Relaxed structures: P-3m1 SnS2(0001) on F-43m BeSe(110)

10 cells of SnS2(0001) on 6 of BeSe(110), with [1-100] along [1-1-2]; the film is strained by −0.5% and −2.5% in the plane and +1.2% along its normal. The learned potential PET-MAD placed the film on the substrate, for up to three pairs of terminations. DFT then relaxed up to 6 Å on each side of the interface, with the rest of the substrate held and the rest of the film rigid, and the same atoms of each slab alone.

The interface (60 Be, 80 S, 60 Se and 40 Sn atoms), relaxed in r2SCAN+rVV10:
240
Lattice="3.6455 5.1555 0 -14.582 10.311 0 0 0 56" pbc="T T F"
Se 0.002 1.208 7.567
Se -7.289 6.363 7.567
Se -3.643 6.363 7.567
Se 0.002 6.363 7.567
Se -10.934 11.519 7.567
Se -7.289 11.519 7.567
Be -1.821 2.209 8.115
Be -9.112 7.365 8.115
Be -5.466 7.365 8.115
Be -1.821 7.365 8.115
Be -12.757 12.52 8.115
Be -9.112 12.52 8.115
Be 0.003 0.011 9.445
Be -7.288 5.167 9.445
Be -3.643 5.167 9.445
Be 0.003 5.167 9.445
Be -10.934 10.322 9.445
Be -7.288 10.322 9.445
Se -5.467 3.871 9.507
Se -1.821 3.871 9.507
Se 1.824 3.871 9.507
Se -12.758 9.027 9.507
Se -9.112 9.027 9.507
Se -5.467 9.027 9.507
Se 0.001 1.28 11.314
Be -1.821 2.573 11.336
Se -7.29 6.436 11.314
Se -3.645 6.436 11.314
Se 0.001 6.436 11.314
Be -9.112 7.729 11.336
Be -5.467 7.729 11.336
Be -1.821 7.729 11.336
Se -10.936 11.591 11.314
Se -7.29 11.591 11.314
Be -12.758 12.884 11.336
Be -9.112 12.884 11.336
Be 0 0 13.136
Se -5.468 3.867 13.136
Se -1.823 3.867 13.136
Se 1.823 3.867 13.136
Be -7.291 5.155 13.136
Be -3.646 5.155 13.136
Be 0 5.155 13.136
Se -12.759 9.022 13.136
Se -9.114 9.022 13.136
Se -5.468 9.022 13.136
Be -10.937 10.311 13.136
Be -7.291 10.311 13.136
Se 0 1.289 14.959
Be -1.823 2.578 14.959
Be 1.823 2.578 14.959
Se -7.291 6.444 14.959
Se -3.646 6.444 14.959
Se 0 6.444 14.959
Be -9.114 7.733 14.959
Be -5.468 7.733 14.959
Be -1.823 7.733 14.959
Se -10.937 11.6 14.959
Se -7.291 11.6 14.959
Be -9.114 12.889 14.959
Be 0 0 16.781
Se -5.468 3.867 16.781
Se -1.823 3.867 16.781
Se 1.823 3.867 16.781
Be -7.291 5.155 16.781
Be -3.646 5.155 16.781
Be 0 5.155 16.781
Se -12.759 9.022 16.781
Se -9.114 9.022 16.781
Se -5.468 9.022 16.781
Be -10.937 10.311 16.781
Be -7.291 10.311 16.781
Se 0 1.289 18.604
Be -1.823 2.578 18.604
Be 1.823 2.578 18.604
Se -7.291 6.444 18.604
Se -3.646 6.444 18.604
Se 0 6.444 18.604
Be -9.114 7.733 18.604
Be -5.468 7.733 18.604
Be -1.823 7.733 18.604
Se -10.937 11.6 18.604
Se -7.291 11.6 18.604
Be -9.114 12.889 18.604
Se -1.823 3.854 20.434
Se 1.821 3.857 20.423
Be -3.646 5.148 20.407
Be -0.002 5.151 20.408
Se -9.112 9.014 20.427
Se -5.468 9.012 20.431
Se -1.824 9.011 20.43
Be -10.936 10.306 20.407
Be -7.29 10.308 20.407
Be -3.645 10.306 20.408
Se -9.114 14.167 20.433
Be -10.938 15.461 20.407
Se -0.003 1.29 22.241
Se -7.29 6.448 22.241
Se -3.649 6.445 22.239
Se -0.004 6.451 22.241
Se -10.936 11.604 22.24
Se -7.286 11.611 22.238
Be -1.826 2.584 22.308
Be 1.82 2.581 22.283
Be -9.107 7.744 22.292
Be -5.467 7.739 22.299
Be -1.83 7.739 22.297
Be -9.112 12.896 22.305
Be -3.654 4.807 23.649
Be -0.009 4.809 23.647
Be -10.934 9.963 23.648
Be -7.28 9.971 23.643
Be -10.933 15.112 23.645
Be -3.649 9.965 23.652
Se 1.817 3.784 24.145
Se -1.832 3.796 24.179
Se -5.467 8.942 24.17
Se -1.831 8.94 24.169
Se -9.1 8.955 24.158
Se -9.109 14.097 24.181
S -7.102 6.363 27.391
S -3.78 7.895 27.408
S -6.757 9.999 27.443
S -1.206 2.221 27.547
S -4.118 4.302 27.454
S -0.844 5.84 27.489
S -10.042 8.44 27.508
S -9.662 12.044 27.537
S 2.06 3.795 27.603
S -12.922 10.511 27.578
Sn -6.226 4.477 28.877
Sn -2.942 6.028 28.939
Sn -9.155 6.534 28.93
Sn -5.865 8.08 28.862
Sn -3.301 2.414 28.974
Sn -0.025 3.963 29.032
Sn -12.068 8.593 29.026
Sn -8.791 10.144 28.985
Sn -0.393 0.356 29.086
Sn -11.697 12.203 29.071
S -5.038 6.2 30.374
S -1.749 7.761 30.41
S -7.903 8.227 30.401
S -4.646 9.782 30.365
S -2.117 4.15 30.462
S 1.154 5.701 30.518
S -10.832 10.295 30.514
S -7.549 11.836 30.468
S -10.463 13.916 30.543
S 0.814 2.083 30.551
S -1.256 2.231 33.534
S 2.025 3.778 33.534
S -4.173 4.293 33.534
S -0.892 5.84 33.534
S -7.089 6.355 33.534
S -3.808 7.902 33.534
S -10.005 8.418 33.534
S -6.724 9.964 33.534
S -12.922 10.48 33.534
S -9.641 12.027 33.534
Sn -0.407 0.341 35.018
Sn -3.323 2.403 35.018
Sn -0.042 3.95 35.018
Sn -6.24 4.465 35.018
Sn -2.959 6.012 35.018
Sn -9.156 6.528 35.018
Sn -5.875 8.074 35.018
Sn -12.073 8.59 35.018
Sn -8.792 10.136 35.018
Sn -11.708 12.199 35.018
S 0.808 2.06 36.501
S -2.109 4.122 36.501
S 1.172 5.669 36.501
S -5.025 6.184 36.501
S -1.744 7.731 36.501
S -7.942 8.246 36.501
S -4.661 9.793 36.501
S -10.858 10.309 36.501
S -7.577 11.855 36.501
S -10.493 13.917 36.501
S -1.256 2.231 39.532
S 2.025 3.778 39.532
S -4.173 4.293 39.532
S -0.892 5.84 39.532
S -7.089 6.355 39.532
S -3.808 7.902 39.532
S -10.005 8.418 39.532
S -6.724 9.964 39.532
S -12.922 10.48 39.532
S -9.641 12.027 39.532
Sn -0.407 0.341 41.017
Sn -3.323 2.403 41.017
Sn -0.042 3.95 41.017
Sn -6.24 4.465 41.017
Sn -2.959 6.012 41.017
Sn -9.156 6.528 41.017
Sn -5.875 8.074 41.017
Sn -12.073 8.59 41.017
Sn -8.792 10.136 41.017
Sn -11.708 12.199 41.017
S 0.808 2.06 42.499
S -2.109 4.122 42.499
S 1.172 5.669 42.499
S -5.025 6.184 42.499
S -1.744 7.731 42.499
S -7.942 8.246 42.499
S -4.661 9.793 42.499
S -10.858 10.309 42.499
S -7.577 11.855 42.499
S -10.493 13.917 42.499
S -1.272 2.212 45.523
S 2.009 3.759 45.523
S -4.188 4.274 45.523
S -0.907 5.821 45.523
S -7.104 6.336 45.523
S -3.824 7.883 45.523
S -10.021 8.399 45.523
S -6.74 9.945 45.523
S -12.937 10.461 45.523
S -9.656 12.007 45.523
Sn -0.422 0.319 47.006
Sn -3.339 2.381 47.006
Sn -0.058 3.928 47.006
Sn -6.255 4.443 47.006
Sn -2.974 5.99 47.006
Sn -9.172 6.506 47.006
Sn -5.891 8.052 47.006
Sn -12.088 8.568 47.006
Sn -8.807 10.114 47.006
Sn -11.724 12.177 47.006
S 0.792 2.038 48.489
S -2.124 4.1 48.489
S 1.157 5.647 48.489
S -5.041 6.162 48.489
S -1.76 7.709 48.489
S -7.957 8.224 48.489
S -4.676 9.771 48.489
S -10.873 10.287 48.489
S -7.593 11.833 48.489
S -10.509 13.895 48.489

The strained slab of P-3m1 SnS2(0001) alone (80 S and 40 Sn atoms), relaxed in r2SCAN+rVV10:
120
Lattice="3.6455 5.1555 0 -14.582 10.311 0 0 0 34.56" pbc="T T F"
S -1.244 2.249 6.808
S 2.037 3.796 6.809
S -4.161 4.312 6.808
S -0.88 5.859 6.808
S -7.077 6.374 6.808
S -3.797 7.921 6.808
S -9.996 8.434 6.807
S -6.715 9.981 6.807
S -12.909 10.498 6.809
S -9.63 12.044 6.807
Sn -0.394 0.359 8.291
Sn -3.31 2.421 8.291
Sn -0.03 3.968 8.291
Sn -6.227 4.483 8.291
Sn -2.945 6.03 8.291
Sn -9.145 6.544 8.29
Sn -5.862 8.091 8.291
Sn -12.06 8.606 8.291
Sn -8.78 10.153 8.29
Sn -11.695 12.215 8.291
S 0.819 2.075 9.774
S -2.097 4.137 9.774
S 1.184 5.685 9.774
S -5.013 6.199 9.775
S -1.732 7.746 9.774
S -7.931 8.26 9.773
S -4.65 9.807 9.774
S -10.847 10.322 9.774
S -7.567 11.868 9.773
S -10.482 13.931 9.774
S -1.262 2.227 12.798
S 2.019 3.774 12.798
S -4.178 4.29 12.798
S -0.897 5.836 12.798
S -7.095 6.352 12.798
S -3.814 7.898 12.798
S -10.011 8.414 12.798
S -6.73 9.961 12.798
S -12.927 10.476 12.798
S -9.647 12.023 12.798
Sn -0.412 0.337 14.282
Sn -3.329 2.4 14.282
Sn -0.048 3.946 14.282
Sn -6.245 4.462 14.282
Sn -2.964 6.008 14.282
Sn -9.162 6.524 14.282
Sn -5.881 8.071 14.282
Sn -12.078 8.586 14.282
Sn -8.797 10.133 14.282
Sn -11.714 12.195 14.282
S 0.802 2.056 15.765
S -2.115 4.118 15.765
S 1.167 5.665 15.765
S -5.031 6.18 15.765
S -1.75 7.727 15.765
S -7.947 8.243 15.765
S -4.666 9.789 15.765
S -10.864 10.305 15.765
S -7.583 11.851 15.765
S -10.499 13.914 15.765
S -1.262 2.227 18.796
S 2.019 3.774 18.796
S -4.178 4.29 18.796
S -0.897 5.836 18.796
S -7.095 6.352 18.796
S -3.814 7.898 18.796
S -10.011 8.414 18.796
S -6.73 9.961 18.796
S -12.927 10.476 18.796
S -9.647 12.023 18.796
Sn -0.412 0.337 20.281
Sn -3.329 2.4 20.281
Sn -0.048 3.946 20.281
Sn -6.245 4.462 20.281
Sn -2.964 6.008 20.281
Sn -9.162 6.524 20.281
Sn -5.881 8.071 20.281
Sn -12.078 8.586 20.281
Sn -8.797 10.133 20.281
Sn -11.714 12.195 20.281
S 0.802 2.056 21.763
S -2.115 4.118 21.763
S 1.167 5.665 21.763
S -5.031 6.18 21.763
S -1.75 7.727 21.763
S -7.947 8.243 21.763
S -4.666 9.789 21.763
S -10.864 10.305 21.763
S -7.583 11.851 21.763
S -10.499 13.914 21.763
S -1.277 2.208 24.787
S 2.004 3.755 24.787
S -4.194 4.271 24.787
S -0.913 5.817 24.787
S -7.11 6.333 24.787
S -3.829 7.879 24.787
S -10.027 8.395 24.787
S -6.746 9.941 24.787
S -12.943 10.457 24.787
S -9.662 12.004 24.787
Sn -0.428 0.315 26.27
Sn -3.345 2.377 26.27
Sn -0.063 3.924 26.27
Sn -6.261 4.44 26.27
Sn -2.98 5.986 26.27
Sn -9.177 6.502 26.27
Sn -5.896 8.049 26.27
Sn -12.094 8.564 26.27
Sn -8.813 10.111 26.27
Sn -11.729 12.173 26.27
S 0.787 2.034 27.753
S -2.13 4.096 27.753
S 1.151 5.643 27.753
S -5.046 6.158 27.753
S -1.765 7.705 27.753
S -7.963 8.221 27.753
S -4.682 9.767 27.753
S -10.879 10.283 27.753
S -7.598 11.829 27.753
S -10.514 13.892 27.753
